Relaxed structures from a DFT study of the gas-phase silylation InCp + SiH4 → In(SiH3) + CpH

They can include metastable forms and fragments. Learned potentials proposed many of the starting structures.

A free molecule (3 H, 1 In and 1 Si atoms, singlet), relaxed in ωB97X-D3(BJ):
5
pbc="F F F"
In 0.682 -0.707 -2.301
Si -0.049 0.051 0.169
H 0.608 1.322 0.614
H 0.282 -0.962 1.222
H -1.522 0.296 0.296

The products' complex (5 C, 9 H, 1 In and 1 Si atoms, singlet), relaxed in ωB97X-D3(BJ):
16
pbc="F F F"
In -1.342 -0.359 -2.098
C 1.327 -1.129 -0.863
H 1.536 -1.962 -1.539
C 0.894 -1.221 0.417
H 0.686 -2.141 0.967
C 0.82 0.155 1.02
H 1.6 0.257 1.8
C 1.153 1.054 -0.139
H 1.176 2.144 -0.08
C 1.491 0.299 -1.212
H 1.837 0.666 -2.181
Si -2.532 0.345 0.221
H -2.119 1.668 0.794
H -2.38 -0.626 1.355
H -4.014 0.464 0.017
H -0.133 0.387 1.522
